Relaxed structures from a DFT study of the aqueous cleavage of the Sn-O bond of Sn(OH)3-OGa(OH)2(H2O) (a cluster model of an oxide of In, Ga, Zn or Sn, such as IGZO or ITO) by H3PO4; 3 further explicit waters

They can include metastable forms and fragments. Learned potentials proposed many of the starting structures.

The reactants' complex (1 Ga, 16 H, 14 O, 1 P and 1 Sn atoms, singlet), relaxed in B3LYP-D4 in a continuum of water:
33
pbc="F F F"
O -1.269 1.463 -0.985
Ga -1.988 0.099 0.175
O -3.613 -0.319 -0.519
O -1.737 0.745 1.885
O -0.723 -1.309 0.054
Sn 1.299 -1.337 0.715
O 0.742 -0.4 2.387
O 1.701 0.116 -0.766
O 3.203 -1.285 1.376
O 0.883 2.378 0.057
P 0.989 3.002 1.452
O 1.836 2.017 2.38
O -0.477 3.047 2.076
O 1.59 4.361 1.533
O -1.081 -2.449 -2.368
O 0.014 0.012 -2.82
O 1.27 -3.224 0.074
H -0.889 1.034 -1.802
H -4.036 -1.048 -0.04
H 1.141 0.023 -1.595
H -2.514 0.655 2.458
H -0.199 -0.103 2.363
H 1.47 1.056 -0.404
H 3.807 -1.715 0.749
H -0.465 1.924 -0.546
H -0.846 -1.83 -0.784
H -0.99 2.182 2.011
H -0.593 -3.258 -2.591
H -2.004 -2.624 -2.613
H 0.265 0.242 -3.727
H -0.389 -0.89 -2.847
H 1.471 1.081 2.419
H 2.131 -3.644 0.241

The products' complex (1 Ga, 16 H, 14 O, 1 P and 1 Sn atoms, singlet), relaxed in B3LYP-D4 in a continuum of water:
33
pbc="F F F"
O -2.366 -1.124 -1.203
Ga -1.444 0.409 -1.843
O -1.675 1.572 -0.364
O -2.183 1.037 -3.367
O 0.397 0.026 -1.921
Sn 0.19 -1.283 1.714
O 0.356 -1.704 3.654
O -0.818 0.522 1.815
O -1.54 -2.055 0.925
O 1.765 1.642 -0.573
P 2.206 1.272 0.847
O 3.645 1.53 1.152
O 1.825 -0.233 1.096
O 1.321 2.121 1.889
O 1.019 -2.466 -1.692
O -0.095 3.548 -0.814
O 1.095 -2.945 0.969
H 0.675 -0.95 -1.805
H -1.136 2.432 -0.486
H -1.553 0.489 2.449
H -1.516 1.187 -4.054
H 0.03 -0.974 4.205
H 1.097 -2.714 -0.73
H -2.485 -1.845 -1.844
H -2.006 -1.545 -0.278
H 0.997 0.658 -1.342
H -1.456 -3.016 0.803
H 1.884 -2.665 -2.083
H -1.359 1.149 0.516
H 0.412 1.731 1.976
H -0.015 4.208 -0.108
H 0.699 2.953 -0.717
H 2.035 -2.967 1.213

An intermediate (1 Ga, 16 H, 14 O, 1 P and 1 Sn atoms, singlet), relaxed in B3LYP-D4 in a continuum of water:
33
pbc="F F F"
O 1.815 -2.614 0.272
Ga 1.597 -1.833 -1.374
O -0.243 -2.081 -1.938
O 2.787 -2.352 -2.645
O 1.449 0.041 -1.117
Sn -0.112 1.203 -0.22
O 1.056 2.836 -0.149
O -0.962 1.7 -1.997
O -1.664 2.251 0.936
O -0.978 -1.291 2.197
P 0.333 -0.531 2.658
O 0.181 0.001 4.043
O 0.637 0.56 1.611
O 1.507 -1.584 2.618
O -0.649 -0.31 -3.792
O -1.244 2.336 3.514
O -1.331 -0.485 -0.21
H 2.301 0.503 -1.061
H -0.8 -1.607 -1.235
H -0.641 2.559 -2.315
H 2.598 -1.945 -3.505
H 1.584 2.847 0.664
H -0.79 0.47 -3.187
H -1.521 2.262 1.944
H 2.19 -3.506 0.245
H -1.231 -1.076 1.236
H -2.567 1.924 0.786
H -1.463 -0.389 -4.312
H -0.418 -1.503 -2.758
H 1.652 -2.002 1.698
H -2.064 2.355 4.031
H -0.762 1.525 3.815
H -2.245 -0.263 -0.453

An intermediate (1 Ga, 16 H, 14 O, 1 P and 1 Sn atoms, singlet), relaxed in B3LYP-D4 in a continuum of water:
33
pbc="F F F"
O 1.187 -2.4 -1.176
Ga 0.231 -2.514 0.429
O 2.016 -2.298 1.525
O -0.31 -4.03 1.302
O -0.204 -0.725 0.982
Sn 0.771 1.063 0.438
O 1.515 2.733 -0.429
O 2.348 0.326 1.474
O -0.312 2.071 1.84
O -2.698 -0.212 0.237
P -2.637 1.163 -0.388
O -3.56 1.504 -1.498
O -2.716 2.278 0.747
O -1.078 1.296 -0.894
O -0.267 3.145 -2.431
O -1.576 -2.482 -0.638
O 1.491 0.095 -1.365
H 1.391 -0.945 -1.366
H 2.27 -1.324 1.563
H 3.195 0.693 1.174
H 0.376 -4.369 1.896
H 1.443 3.485 0.18
H 0.04 2.845 -3.301
H -0.328 1.593 2.685
H 2.066 -2.8 -1.095
H -1.183 -0.567 0.899
H -1.879 2.273 1.308
H 0.538 3.169 -1.853
H 1.946 -2.595 2.447
H -0.889 2.026 -1.601
H -2.126 -1.673 -0.442
H -2.145 -3.25 -0.465
H 1.085 0.428 -2.183

An intermediate (1 Ga, 16 H, 14 O, 1 P and 1 Sn atoms, singlet), relaxed in B3LYP-D4 in a continuum of water:
33
pbc="F F F"
O -0.286 2.502 1.234
Ga -1.894 1.58 0.82
O -1.957 -0.099 1.738
O -3.39 2.507 1.234
O -1.693 0.932 -0.929
Sn -0.691 -0.885 -1.592
O -1.947 -1.731 -0.212
O -1.845 -0.731 -3.231
O 0.348 -2.575 -2.054
O 3.107 0.036 -1.094
P 1.632 0.562 -0.905
O 0.803 -0.473 -0.065
O 1.699 1.928 -0.286
O 0.864 0.467 -2.261
O 0.475 -0.593 2.586
O 3.011 -2.33 -2.178
O 0.603 1.929 3.588
H 0.06 2.36 2.184
H -1.096 -0.305 2.221
H -3.317 3.445 1
H 0.707 -1.456 2.959
H -2.025 -0.848 1.025
H -1.565 -1.37 -3.905
H -0.066 -3.067 -2.781
H -1.766 1.601 -1.629
H 0.502 2.291 0.608
H -1.669 -2.635 0.006
H 3.142 -0.883 -1.534
H 0.745 -0.607 1.629
H 3.285 -2.315 -3.108
H 2.021 -2.466 -2.195
H 1.5 2.26 3.746
H 0.704 0.968 3.382
